Relaxed point defects in K3GaS3 (P21/c)

Each is one defect in a periodic cell, named by the atoms that it adds and removes. Nearby atoms may have rearranged, and its site needn't be the most stable one. Unless it was free, the lattice is the bulk crystal's, which may come from another functional.

One S vacancy (Ga8K24S23, charge +2), relaxed in r2SCAN:
55
Lattice="7.7238 -7.4939 0.0481 7.7238 7.4939 0.0481 0.2827 0 13.9521" pbc="T T T"
S 4.408 -1.356 0.857
S 12.1 -1.401 0.861
K 9.452 -4.065 1.001
S 6.566 -5.68 1.167
Ga 12.203 0.932 1.222
Ga 4.482 0.987 1.154
S 6.581 1.809 1.151
K 9.335 3.584 1.343
K 8.979 -0.109 1.455
K 1.245 -0.209 1.62
K 5.295 -3.496 2.905
K 5.529 4.151 2.918
S 3.361 1.662 3.016
S 11.083 1.495 3.122
S 8.288 5.306 3.99
K 13.905 0.265 4.055
K 6.119 0.626 4.067
K 10.409 3.543 5.447
K 10.623 -4.01 5.499
S 5.328 -1.938 5.698
K 2.272 -0.19 5.669
K 10.229 -0.079 5.838
Ga 7.223 4.702 5.883
S 12.851 -1.939 5.986
S 7.4 -5.224 6.163
Ga 7.054 -3.046 6.284
S 7.313 2.361 6.272
S 8.616 -2.405 7.688
S 8.466 5.153 7.807
S 2.969 1.858 8.064
S 10.629 1.972 8.145
Ga 8.638 -4.814 8.184
Ga 8.533 2.816 8.211
K 13.397 0.13 8.412
K 5.679 0.21 8.362
K 5.329 3.965 8.638
K 5.136 -3.56 8.798
S 7.467 -5.272 10.001
K 1.78 -0.372 9.976
K 9.519 -0.301 9.997
S 7.452 2.181 10.076
K 10.286 -4.073 11.039
S 4.566 -1.571 10.968
S 12.311 -1.552 10.973
K 10.159 3.422 11.155
K 6.712 0.229 12.392
K 14.457 0.241 12.452
K 6.332 -3.532 12.74
K 6.359 3.951 12.702
Ga 3.482 -0.953 12.845
Ga 11.217 -0.954 12.84
S 9.115 -1.799 12.855
S 9.11 5.731 12.948
S 3.616 1.393 13.126
S 11.296 1.39 13.229

One Ga vacancy (Ga7K24S24, charge -3), relaxed in r2SCAN:
55
Lattice="7.7238 -7.4939 0.0481 7.7238 7.4939 0.0481 0.2827 0 13.9521" pbc="T T T"
S 4.435 -1.35 0.794
S 12.289 -1.272 0.822
S 6.533 1.913 1.04
Ga 4.46 1.007 1.103
S 6.705 -5.626 1.198
K 9.369 -3.774 1.295
Ga 12.334 1.079 1.255
K 9.52 3.68 1.397
K 1.267 -0.222 1.618
K 9.05 0.066 1.556
S 3.36 1.617 2.958
K 5.282 4.089 2.982
S 11.248 1.69 3.109
S 8.59 -1.961 3.6
S 8.111 5.253 3.923
K 6.147 -3.683 4.006
K 6.129 0.051 4.004
K 13.825 0.235 4.209
K 10.368 3.617 5.403
K 10.039 -3.907 5.468
K 2.143 -0.117 5.725
Ga 7.083 4.623 5.839
S 4.663 -1.742 5.936
K 9.773 -0.342 5.872
S 12.706 -2.078 5.959
S 7.265 2.286 6.195
S 7.4 -5.611 6.393
S 8.249 5.093 7.807
S 10.586 1.991 8.085
Ga 8.469 2.773 8.136
Ga 8.553 -4.817 8.21
K 5.565 -3.513 8.213
S 8.704 -2.538 8.189
K 5.629 0.108 8.167
S 2.952 1.817 8.163
K 13.402 0.103 8.347
K 5.156 3.903 8.592
K 1.812 -0.429 9.85
K 9.577 -0.293 9.966
S 7.432 -5.457 10.138
S 7.435 2.168 10.057
K 10.113 -3.934 10.924
S 4.614 -1.634 10.926
S 12.388 -1.513 11.004
K 10.322 3.406 10.96
K 6.707 0.212 12.358
K 14.564 0.219 12.526
K 6.405 3.971 12.641
K 6.386 -3.566 12.731
Ga 3.533 -0.967 12.789
S 9.205 -1.631 12.884
Ga 11.316 -0.847 12.867
S 9.167 5.643 12.895
S 3.55 1.388 13.062
S 11.427 1.513 13.22

One Ga vacancy (Ga7K24S24, charge -2, atomic moments summing to 0.6 μB), relaxed in r2SCAN:
55
Lattice="7.7238 -7.4939 0.0481 7.7238 7.4939 0.0481 0.2827 0 13.9521" pbc="T T T"
S 4.416 -1.334 0.804
S 12.22 -1.313 0.878
S 6.53 1.89 1.04
Ga 4.436 1.026 1.089
S 6.668 -5.649 1.203
K 9.322 -3.775 1.324
Ga 12.298 1.035 1.274
K 9.561 3.685 1.378
K 1.26 -0.218 1.605
K 9.001 0.036 1.566
S 3.336 1.665 2.956
K 5.393 4.066 2.971
S 11.205 1.611 3.148
S 8.333 -1.907 3.743
K 6.005 -3.827 3.796
S 8.193 5.253 3.944
K 6.106 0.315 3.961
K 13.851 0.18 4.198
K 10.411 3.595 5.415
K 10.049 -3.896 5.475
K 2.175 -0.109 5.699
S 4.877 -1.734 5.826
Ga 7.13 4.622 5.842
S 12.736 -2.111 5.944
K 9.808 -0.305 5.941
S 7.315 2.289 6.207
S 7.409 -5.598 6.342
S 8.33 5.11 7.785
S 2.964 1.79 8.112
S 10.634 2.014 8.1
Ga 8.512 2.79 8.148
Ga 8.561 -4.833 8.177
S 8.725 -2.547 8.157
K 5.673 0.145 8.23
K 5.598 -3.52 8.271
K 13.42 0.104 8.334
K 5.162 3.906 8.597
K 1.789 -0.393 9.888
K 9.579 -0.297 9.977
S 7.453 2.179 10.046
S 7.438 -5.451 10.107
K 10.107 -3.933 10.908
S 4.6 -1.62 10.916
S 12.363 -1.519 11.023
K 10.316 3.404 10.994
K 6.703 0.212 12.351
K 14.532 0.226 12.514
K 6.393 3.963 12.647
K 6.366 -3.57 12.717
Ga 3.515 -0.955 12.788
S 9.177 -1.669 12.912
Ga 11.287 -0.877 12.891
S 9.151 5.656 12.894
S 3.528 1.405 13.063
S 11.394 1.482 13.254

One interstitial S atom (Ga8K24S25, charge -2), loosely relaxed in r2SCAN:
57
Lattice="7.7238 -7.4939 0.0481 7.7238 7.4939 0.0481 0.2827 0 13.9521" pbc="T T T"
S 11.587 -3.719 0.22
S 4.229 -2.198 0.716
Ga 4.32 1.77 0.943
S 12.275 -0.939 1.073
S 6.604 1.647 1.15
S 6.715 -5.554 1.234
Ga 12.271 1.308 1.262
K 9.346 3.538 1.272
K 1.426 -0.307 1.48
K 9.063 -3.754 1.662
K 9.131 -0.09 1.738
K 5.51 4.191 2.788
S 3.343 1.561 3.04
K 5.549 -3.332 3.084
S 11.177 1.817 3.201
K 6.047 0.312 3.931
K 13.904 0.346 4.044
S 8.244 5.383 4.019
S 8.297 -2.024 4.132
K 10.482 -3.931 5.429
K 10.397 3.661 5.486
K 2.306 -0.113 5.663
K 10.119 -0.098 5.728
Ga 7.164 4.719 5.877
Ga 7.242 -2.752 5.972
S 5.129 -1.955 6.011
S 12.811 -1.901 6.014
S 7.239 2.368 6.171
S 7.348 -5.116 6.265
S 8.479 -2.364 7.899
S 8.377 5.102 7.855
S 2.945 1.929 8.07
S 10.56 1.912 8.079
Ga 8.448 2.73 8.126
Ga 8.597 -4.706 8.234
K 5.602 0.066 8.371
K 13.476 0.124 8.433
K 5.32 -3.732 8.575
K 5.235 3.967 8.674
S 7.386 2.023 9.977
S 7.546 -5.377 10.099
K 9.562 -0.362 10.079
K 1.921 -0.326 10.056
S 4.572 -1.877 10.834
K 10.175 3.28 10.983
S 12.372 -1.475 11.068
K 10.323 -4.109 11.51
K 6.54 -0.014 12.537
K 6.576 3.775 12.474
K 14.543 0.192 12.616
K 6.348 -3.724 12.681
Ga 3.51 -1.452 12.837
S 9.025 5.485 12.777
S 9.176 -1.564 12.989
Ga 11.343 -0.884 13.033
S 3.516 0.817 13.038
S 11.404 1.558 13.206

One interstitial S atom (Ga8K24S25, charge -1, atomic moments summing to 0.7 μB), relaxed in r2SCAN:
57
Lattice="7.7238 -7.4939 0.0481 7.7238 7.4939 0.0481 0.2827 0 13.9521" pbc="T T T"
S 11.531 -3.743 0.148
S 4.296 -2.058 0.75
S 12.21 -1.209 0.889
Ga 4.408 1.764 1.073
S 6.664 -5.729 1.219
S 6.656 1.765 1.18
Ga 12.246 1.116 1.261
K 9.426 3.567 1.3
K 8.988 -3.869 1.642
K 1.47 -0.303 1.554
K 9.058 -0.176 1.687
K 5.546 4.213 2.919
K 5.51 -3.431 3.075
S 3.389 1.629 3.092
S 11.164 1.622 3.171
K 6.093 0.306 3.963
S 8.295 5.371 4.029
S 8.272 -2.087 4.085
K 13.964 0.356 4.135
K 10.466 -3.909 5.487
K 10.422 3.579 5.46
K 2.344 -0.141 5.725
K 10.077 -0.152 5.767
Ga 7.214 -2.771 5.947
Ga 7.207 4.712 5.893
S 5.109 -1.963 5.98
S 12.845 -1.918 5.993
S 7.273 2.363 6.196
S 7.329 -5.125 6.27
S 8.446 -2.36 7.873
S 8.411 5.114 7.859
S 10.588 1.929 8.106
S 2.921 1.953 8.116
Ga 8.56 -4.7 8.232
Ga 8.483 2.753 8.152
K 5.636 0.122 8.339
K 13.426 0.169 8.397
K 5.306 -3.643 8.605
K 5.262 3.965 8.639
K 9.5 -0.353 10.007
K 1.879 -0.339 10.016
S 7.413 2.084 10.019
S 7.501 -5.352 10.104
S 4.59 -1.744 10.884
S 12.314 -1.486 10.988
K 10.221 3.322 11.024
K 10.285 -4.108 11.337
K 6.574 0.112 12.519
K 14.5 0.189 12.527
K 6.615 3.9 12.477
K 6.353 -3.68 12.705
S 9.079 5.587 12.826
S 9.114 -1.625 12.916
Ga 3.548 -1.349 12.873
Ga 11.246 -0.886 12.893
S 3.542 0.989 13.155
S 11.373 1.488 13.24

One interstitial K atom (Ga8K25S24, charge +1), relaxed in r2SCAN:
57
Lattice="7.7238 -7.4939 0.0481 7.7238 7.4939 0.0481 0.2827 0 13.9521" pbc="T T T"
S 4.425 -1.369 0.845
S 12.308 -1.425 0.756
S 6.596 1.792 0.983
S 6.604 -5.687 1.132
Ga 4.493 0.988 1.123
K 9.304 -4.048 1.197
Ga 12.267 0.926 1.188
K 9.481 3.576 1.309
K 8.845 -0.128 1.488
K 1.31 -0.203 1.605
K 5.851 3.897 2.945
K 5.497 -3.412 2.984
S 3.465 1.704 3.013
S 11.167 1.468 3.105
K 11.133 -1.552 3.487
S 8.257 -2.166 4.007
K 6.141 0.304 4.034
S 8.394 5.34 4.005
K 14.12 0.421 4.14
K 10.416 -4.067 5.543
K 10.511 3.512 5.456
K 2.401 -0.226 5.769
Ga 7.204 -2.801 5.92
S 12.88 -1.957 5.905
S 5.127 -1.946 5.938
Ga 7.268 4.723 5.86
K 9.606 -0.006 6.05
S 7.313 2.37 6.202
S 7.308 -5.124 6.265
S 8.405 5.165 7.827
S 8.422 -2.363 7.861
S 2.871 1.924 8.136
Ga 8.505 -4.719 8.229
S 10.595 2.009 8.182
Ga 8.495 2.836 8.193
K 5.604 0.186 8.343
K 13.36 0.204 8.334
K 5.277 -3.528 8.64
K 5.261 3.97 8.568
K 1.762 -0.355 9.972
K 9.509 -0.309 10.018
S 7.403 2.18 10.04
S 7.422 -5.322 10.092
S 12.305 -1.553 10.934
S 4.541 -1.605 10.952
K 10.245 -4.083 11.05
K 10.202 3.391 11.105
K 6.696 0.169 12.314
K 14.489 0.19 12.435
K 6.389 3.934 12.606
K 6.346 -3.566 12.688
Ga 3.481 -0.979 12.837
Ga 11.248 -0.981 12.826
S 9.158 -1.822 12.907
S 9.12 5.668 12.955
S 3.533 1.366 13.15
S 11.293 1.356 13.244

One interstitial Ga atom (Ga9K24S24, charge +3), loosely relaxed in r2SCAN:
57
Lattice="7.7238 -7.4939 0.0481 7.7238 7.4939 0.0481 0.2827 0 13.9521" pbc="T T T"
S 4.386 -1.524 0.779
S 6.547 1.707 0.942
Ga 4.474 0.822 1.1
S 6.484 -5.78 1.214
K 9.525 -4.063 1.249
K 9.402 3.558 1.291
S 11.892 -1.558 1.429
Ga 12.204 0.799 1.365
K 1.284 -0.243 1.52
K 8.762 -0.169 1.474
K 5.907 -3.237 2.883
K 5.746 3.777 2.903
S 3.471 1.453 3.024
S 11.106 1.109 3.423
Ga 11.147 -1.203 3.672
S 8.354 5.286 3.912
S 8.963 -2.036 3.994
K 6.297 0.448 3.955
K 14.287 0.449 4.116
K 10.685 3.692 5.376
K 10.686 -4.254 5.512
S 12.556 -1.784 5.451
S 5.585 -1.904 5.748
K 2.376 -0.199 5.701
Ga 7.154 4.74 5.681
Ga 7.612 -2.781 5.973
S 7.569 -5.076 6.146
K 9.446 0.201 6.203
S 7.052 2.497 6.197
S 7.969 5.387 7.703
S 8.731 -2.399 7.914
S 10.471 2.341 8.121
Ga 8.636 -4.783 8.219
K 13.322 0.314 8.216
S 2.954 1.816 8.177
Ga 8.322 3.05 8.153
K 5.594 0.207 8.345
K 5.392 -3.437 8.556
K 5.071 4.096 8.566
K 1.716 -0.457 9.915
S 7.406 -5.351 9.992
K 9.506 -0.171 10.012
S 7.318 2.29 9.994
S 4.495 -1.677 10.897
K 10.212 -4.161 11.102
K 10.209 3.321 11.147
S 12.282 -1.56 11.188
K 6.599 0.164 12.232
K 14.519 0.248 12.421
K 6.388 3.853 12.625
K 6.286 -3.611 12.663
Ga 3.431 -1.07 12.784
S 9.009 -1.895 12.933
Ga 11.022 -1.014 12.9
S 9.055 5.605 12.911
S 3.499 1.262 13.151
S 11.232 1.234 13.46

One interstitial Ga atom (Ga9K24S24, charge +2, atomic moments summing to 0.7 μB), relaxed in r2SCAN:
57
Lattice="7.7238 -7.4939 0.0481 7.7238 7.4939 0.0481 0.2827 0 13.9521" pbc="T T T"
S 4.419 -1.456 0.789
S 11.983 -1.553 1.032
S 6.56 1.768 0.973
Ga 4.485 0.891 1.118
S 6.496 -5.773 1.2
K 9.482 -4.012 1.249
Ga 12.205 0.795 1.265
K 9.386 3.545 1.315
K 8.749 -0.201 1.426
K 1.296 -0.224 1.562
K 5.732 -3.306 2.938
K 5.707 3.88 2.916
S 3.468 1.522 3.031
S 11.103 1.059 3.312
Ga 11.124 -1.329 3.572
S 8.364 5.29 3.945
S 8.652 -2.016 4.017
K 6.279 0.426 4.005
K 14.223 0.408 4.136
K 10.556 3.581 5.444
K 10.563 -4.129 5.469
S 12.734 -1.852 5.703
K 2.434 -0.216 5.694
S 5.352 -1.924 5.794
Ga 7.192 4.737 5.767
Ga 7.425 -2.76 5.93
S 7.458 -5.072 6.174
K 9.637 0.074 6.198
S 7.232 2.436 6.219
S 8.206 5.289 7.76
S 8.542 -2.361 7.897
S 2.93 1.898 8.121
Ga 8.583 -4.735 8.203
S 10.561 2.195 8.203
Ga 8.431 2.961 8.195
K 5.614 0.222 8.317
K 13.364 0.255 8.289
K 5.185 4.059 8.549
K 5.353 -3.459 8.587
K 1.758 -0.382 9.93
S 7.427 -5.337 10.024
K 9.504 -0.229 10.031
S 7.359 2.256 10.031
S 4.513 -1.634 10.915
K 10.246 -4.13 11.055
S 12.287 -1.538 11.063
K 10.21 3.358 11.155
K 6.632 0.183 12.269
K 14.493 0.227 12.42
K 6.372 3.913 12.629
K 6.318 -3.588 12.667
Ga 3.452 -1.02 12.802
S 9.048 -1.878 12.858
Ga 11.113 -1.03 12.885
S 9.082 5.642 12.937
S 3.511 1.315 13.16
S 11.218 1.287 13.379

S in place of one K atom (Ga8K23S25, charge +1), relaxed in r2SCAN:
56
Lattice="7.7238 -7.4939 0.0481 7.7238 7.4939 0.0481 0.2827 0 13.9521" pbc="T T T"
S 4.443 -1.364 0.932
S 12.138 -1.439 0.855
S 6.562 -5.733 1.099
Ga 12.205 0.899 1.179
K 9.36 3.515 1.238
K 9.343 -3.991 1.332
Ga 4.523 0.963 1.273
S 6.622 1.805 1.269
K 1.273 -0.186 1.591
K 8.933 -0.305 1.663
K 5.442 -3.52 2.891
K 5.435 4.11 2.988
S 11.093 1.493 3.065
S 3.405 1.579 3.145
S 8.146 5.44 3.953
S 7.988 -2.181 4.113
K 13.863 0.389 4.104
K 6.123 0.404 4.187
K 10.149 3.506 5.067
K 10.453 -3.958 5.49
K 10.029 -0.262 5.646
K 2.171 -0.085 5.74
Ga 7.101 4.834 5.843
Ga 7.259 -3.079 6.026
S 12.734 -1.877 6.01
S 4.965 -2.454 6.156
S 7.342 2.462 6.246
S 7.461 -5.334 6.287
S 8.466 -2.429 7.835
S 8.278 5.354 7.795
S 10.858 2.546 7.924
S 4.265 -3.201 7.983
S 3.002 1.92 8.106
Ga 8.495 3.106 8.13
Ga 8.6 -4.786 8.284
K 13.462 0.311 8.418
K 5.73 0.048 8.493
K 5.278 3.966 8.639
K 9.527 -0.467 10.017
K 1.934 -0.383 9.96
S 7.742 2.177 9.989
S 7.571 -5.397 10.146
S 12.307 -1.582 10.984
K 10.308 -4.154 11.132
S 4.711 -1.479 11.058
K 10.503 3.494 11.086
K 14.5 0.144 12.443
K 6.822 0.279 12.503
K 6.434 -3.598 12.574
K 6.404 3.953 12.763
S 9.13 -1.847 12.911
Ga 11.215 -0.996 12.872
Ga 3.572 -0.924 12.898
S 9.209 5.693 12.922
S 11.252 1.338 13.215
S 3.633 1.427 13.282

S in place of one K atom (Ga8K23S25, charge +3), loosely relaxed in r2SCAN:
56
Lattice="7.7238 -7.4939 0.0481 7.7238 7.4939 0.0481 0.2827 0 13.9521" pbc="T T T"
S 4.63 -1.346 0.726
S 12.108 -1.445 0.863
S 6.528 -5.694 1.082
Ga 12.189 0.892 1.219
Ga 4.627 1.039 1.209
S 6.678 1.874 1.175
K 9.317 -3.953 1.291
K 9.363 3.5 1.358
K 8.95 -0.311 1.679
K 1.048 -0.141 1.783
K 5.407 -3.512 2.911
S 3.423 1.52 3.016
K 5.453 4.153 2.973
S 11.098 1.482 3.114
S 8.231 5.342 4.002
S 7.872 -2.086 4.147
K 13.829 0.341 4.159
K 6.246 0.615 4.155
K 10.288 3.46 5.241
K 10.421 -3.995 5.423
K 10.057 -0.309 5.663
K 2.147 -0.089 5.76
Ga 7.155 4.789 5.88
S 12.768 -1.99 5.981
Ga 7.281 -3.02 6.065
S 7.425 -5.287 6.257
S 7.508 2.439 6.348
S 4.969 -2.419 6.504
S 8.292 5.403 7.849
S 8.53 -2.43 7.857
S 2.978 1.901 8.085
K 5.835 0.288 8.208
S 10.917 2.578 8.211
Ga 8.584 -4.792 8.251
S 4.816 -3.531 8.301
Ga 8.48 3.196 8.268
K 13.492 0.205 8.392
K 5.206 3.988 8.648
S 4.528 -2.232 9.786
K 9.596 -0.363 9.957
K 1.875 -0.288 9.976
S 7.509 -5.379 10.102
S 7.648 2.223 10.064
K 10.212 -4.04 11.036
S 12.274 -1.567 10.997
K 10.27 3.32 11.277
K 14.396 0.199 12.419
K 6.891 0.294 12.447
K 6.399 -3.634 12.511
K 6.302 3.988 12.743
S 9.075 -1.834 12.896
Ga 11.171 -0.995 12.882
S 9.231 5.741 12.902
S 3.718 1.451 13.118
Ga 3.32 -0.724 13.303
S 11.212 1.327 13.281

S in place of one K atom (Ga8K23S25, charge -1), relaxed in r2SCAN:
56
Lattice="7.7238 -7.4939 0.0481 7.7238 7.4939 0.0481 0.2827 0 13.9521" pbc="T T T"
S 12.185 -1.356 0.785
S 4.409 -1.345 0.833
S 6.6 -5.578 0.907
Ga 4.471 1 1.188
Ga 12.29 0.984 1.196
S 6.575 1.836 1.164
K 9.352 -3.904 1.306
K 9.456 3.6 1.28
K 9.031 -0.15 1.624
K 0.955 -0.166 1.808
K 5.589 4.283 2.929
K 5.584 -3.534 2.99
S 3.366 1.623 3.043
S 11.16 1.65 2.994
S 8.226 -2.061 3.942
S 8.567 5.049 3.999
K 6.139 0.413 4.067
S 12.678 -0.755 4.851
K 10.398 -3.828 5.336
K 10.776 3.401 5.503
K 2.242 -0.125 5.631
K 9.835 0.004 5.711
Ga 7.544 4.453 5.848
Ga 7.214 -2.695 5.856
S 5.127 -1.851 5.967
S 5.34 5.053 5.971
S 7.364 -5.026 6.126
S 7.468 2.173 6.351
S 8.453 -2.268 7.804
K 13.444 0.243 7.82
S 8.597 5.048 7.841
S 2.923 2.029 8.018
Ga 8.539 -4.635 8.081
K 5.678 0.219 8.335
S 10.746 1.935 8.257
Ga 8.654 2.728 8.276
K 5.321 -3.463 8.634
K 5.409 3.907 8.745
S 7.444 -5.319 9.937
K 1.8 -0.281 9.887
K 9.583 -0.327 10.004
S 7.53 2.152 10.148
K 10.173 -4.069 11.041
S 12.289 -1.624 10.958
S 4.541 -1.491 10.956
K 10.241 3.488 11.13
K 14.395 0.254 12.305
K 6.735 0.227 12.457
K 6.359 -3.486 12.622
Ga 11.227 -0.942 12.836
K 6.348 3.966 12.765
S 9.122 -1.784 12.902
Ga 3.462 -0.877 12.864
S 9.089 5.798 12.951
S 11.284 1.385 13.161
S 3.589 1.461 13.17

S in place of one K atom (Ga8K23S25, charge -3), relaxed in r2SCAN:
56
Lattice="7.7238 -7.4939 0.0481 7.7238 7.4939 0.0481 0.2827 0 13.9521" pbc="T T T"
S 6.644 -5.439 0.802
S 4.309 -1.333 0.771
S 12.111 -1.235 0.794
K 9.594 3.693 1.035
Ga 4.399 0.992 1.185
S 6.481 1.859 1.192
K 9.375 -3.876 1.337
K 9.076 0.005 1.568
K 0.886 -0.23 1.73
Ga 12.835 0.771 2
S 11.07 1.896 2.861
K 5.528 4.478 2.98
S 3.291 1.537 3.057
K 6.058 -4.113 3.509
S 13.924 0.052 3.786
K 6.201 0.314 4.013
S 8.451 4.701 3.954
S 8.547 -2.043 4.136
K 10.997 -0.137 5.229
K 1.277 -0.041 5.319
K 10.508 -4.095 5.515
K 10.744 3.575 5.485
Ga 7.31 4.336 5.835
Ga 7.427 -2.586 6.027
S 5.306 -1.868 5.988
S 12.955 -2.391 6.163
S 7.348 -4.972 6.325
S 7.376 2.035 6.327
S 8.556 4.957 7.777
S 8.553 -2.303 8.037
S 10.74 1.885 8.091
K 13.393 0.096 8.21
S 2.844 1.898 8.16
Ga 8.606 2.62 8.152
Ga 8.525 -4.648 8.259
K 5.605 0.211 8.307
K 5.308 -3.502 8.631
K 5.31 3.8 8.785
K 1.658 -0.36 9.854
S 7.365 -5.35 10.065
K 9.638 -0.192 10.077
S 7.505 2.114 10.075
S 4.497 -1.418 10.9
K 10.113 3.641 10.884
S 12.244 -1.685 11.005
K 10.08 -4.025 11.103
K 14.155 0.333 12.416
K 6.77 0.266 12.457
K 6.189 -3.411 12.675
S 10.904 1.418 12.724
Ga 3.409 -0.799 12.801
Ga 11.124 -0.813 12.838
K 6.283 4.002 12.824
S 9.013 5.897 12.831
S 9.06 -1.819 12.968
S 3.585 1.522 13.14

S in place of one K atom (Ga8K23S25, charge +2, atomic moments summing to 0.6 μB), relaxed in r2SCAN:
56
Lattice="7.7238 -7.4939 0.0481 7.7238 7.4939 0.0481 0.2827 0 13.9521" pbc="T T T"
S 4.467 -1.36 0.886
S 12.111 -1.436 0.852
S 6.566 -5.745 1.112
Ga 12.202 0.899 1.187
Ga 4.53 0.974 1.24
S 6.619 1.821 1.229
K 9.355 3.509 1.236
K 9.349 -3.984 1.309
K 8.932 -0.302 1.649
K 1.267 -0.192 1.596
K 5.423 -3.521 2.893
K 5.444 4.128 2.968
S 11.086 1.492 3.064
S 3.415 1.569 3.117
S 8.169 5.419 3.944
S 7.931 -2.146 4.128
K 13.859 0.368 4.1
K 6.181 0.487 4.141
K 10.177 3.501 5.091
K 10.451 -3.952 5.466
K 10.061 -0.27 5.625
K 2.159 -0.067 5.71
Ga 7.139 4.816 5.839
Ga 7.248 -3.051 6.034
S 12.768 -1.913 6.015
S 7.458 -5.309 6.267
S 7.362 2.447 6.271
S 4.926 -2.51 6.379
S 8.465 -2.403 7.842
S 8.367 5.335 7.78
S 10.849 2.394 7.914
S 4.436 -3.523 8.127
Ga 8.567 -4.728 8.242
S 2.945 1.934 8.158
Ga 8.49 3.094 8.151
K 13.47 0.265 8.375
K 5.761 0.069 8.459
K 5.281 3.965 8.649
K 1.878 -0.372 9.975
K 9.578 -0.398 9.99
S 7.72 2.2 10.015
S 7.527 -5.337 10.116
S 12.311 -1.57 10.979
S 4.677 -1.468 11.042
K 10.29 -4.095 11.128
K 10.462 3.464 11.085
K 14.466 0.158 12.455
K 6.833 0.301 12.481
K 6.401 -3.575 12.673
K 6.361 3.959 12.764
S 9.114 -1.819 12.887
Ga 11.208 -0.979 12.862
Ga 3.552 -0.894 12.908
S 9.206 5.706 12.892
S 3.628 1.436 13.245
S 11.27 1.352 13.209

S in place of one K atom (Ga8K23S25, charge -2, atomic moments summing to 0.7 μB), relaxed in r2SCAN:
56
Lattice="7.7238 -7.4939 0.0481 7.7238 7.4939 0.0481 0.2827 0 13.9521" pbc="T T T"
S 6.665 -5.515 0.828
S 4.356 -1.359 0.815
S 12.146 -1.3 0.797
K 9.707 3.614 1.089
Ga 4.456 0.978 1.189
S 6.543 1.838 1.189
K 9.394 -3.887 1.323
K 9.128 -0.024 1.593
K 1.041 -0.163 1.672
Ga 12.898 0.641 1.938
S 11.229 1.745 3.025
K 5.374 4.272 2.996
S 3.346 1.57 3.059
K 5.996 -3.931 3.365
S 14.008 -0.127 3.781
S 8.221 5.048 3.939
K 6.19 0.299 4.011
S 8.487 -2.032 4.093
K 10.569 3.659 5.427
K 10.44 -4.048 5.493
K 10.709 -0.156 5.467
K 1.566 0.046 5.501
Ga 7.195 4.484 5.893
Ga 7.372 -2.613 5.983
S 5.247 -1.886 5.959
S 12.833 -2.327 6.219
S 7.42 2.171 6.201
S 7.304 -4.986 6.268
S 8.509 5.041 7.766
S 8.538 -2.305 7.968
S 2.81 1.869 8.099
S 10.713 1.942 8.051
Ga 8.587 2.686 8.112
Ga 8.495 -4.654 8.215
K 13.401 0.13 8.219
K 5.622 0.224 8.257
K 5.292 -3.491 8.617
K 5.237 3.788 8.807
K 1.684 -0.349 9.908
S 7.368 -5.334 10.049
K 9.646 -0.189 10.05
S 7.497 2.127 10.013
S 4.525 -1.439 10.917
K 10.132 3.602 10.904
S 12.247 -1.684 11.012
K 10.092 -4.048 11.104
K 6.804 0.261 12.434
K 14.198 0.294 12.391
K 6.229 -3.451 12.663
Ga 3.449 -0.846 12.826
Ga 11.134 -0.831 12.837
S 10.937 1.403 12.793
K 6.333 3.983 12.809
S 9.06 5.835 12.883
S 9.08 -1.835 12.98
S 3.601 1.482 13.166

S in place of one Ga atom (Ga7K24S25, charge +3), loosely relaxed in r2SCAN:
56
Lattice="7.7238 -7.4939 0.0481 7.7238 7.4939 0.0481 0.2827 0 13.9521" pbc="T T T"
S 4.421 -1.396 0.83
S 12.098 -1.405 0.895
S 6.574 -5.697 1.116
K 9.456 -4.077 1.128
Ga 4.523 0.933 1.18
Ga 12.201 0.943 1.178
S 6.612 1.772 1.161
K 9.356 3.576 1.278
K 8.989 -0.16 1.506
K 1.268 -0.217 1.575
K 5.387 -3.487 2.858
K 5.564 4.097 2.897
S 3.434 1.546 3.08
S 11.107 1.549 3.075
K 13.872 0.221 3.929
K 6.264 0.516 4.038
S 8.271 5.31 3.967
S 8.251 -2.359 4.282
K 10.843 -3.973 5.424
K 10.303 3.453 5.365
K 2.179 -0.134 5.575
K 10.266 -0.092 5.703
S 7.307 -2.888 5.935
Ga 7.238 4.741 5.889
S 5.485 -2.108 5.956
S 7.218 -4.935 6.136
S 12.912 -1.81 6.056
S 7.202 2.397 6.29
S 8.351 -2.368 7.599
S 8.573 5.146 7.758
S 2.858 1.941 7.978
S 10.598 1.918 8.07
Ga 8.551 -4.845 8.24
Ga 8.526 2.81 8.183
K 13.214 0.126 8.545
K 5.618 0.322 8.499
K 5.366 3.999 8.655
K 5.089 -3.569 8.757
S 7.379 -5.268 9.995
K 1.755 -0.396 9.97
K 9.561 -0.169 10.143
S 7.476 2.227 10.084
S 4.573 -1.531 10.933
S 12.273 -1.625 11.002
K 10.278 -4.129 11.136
K 10.188 3.451 11.134
K 6.733 0.223 12.418
K 14.433 0.179 12.467
K 6.366 3.925 12.739
K 6.307 -3.509 12.761
Ga 3.49 -0.947 12.833
S 9.101 -1.848 12.89
Ga 11.2 -1.01 12.884
S 9.119 5.736 12.908
S 11.281 1.346 13.185
S 3.629 1.385 13.179
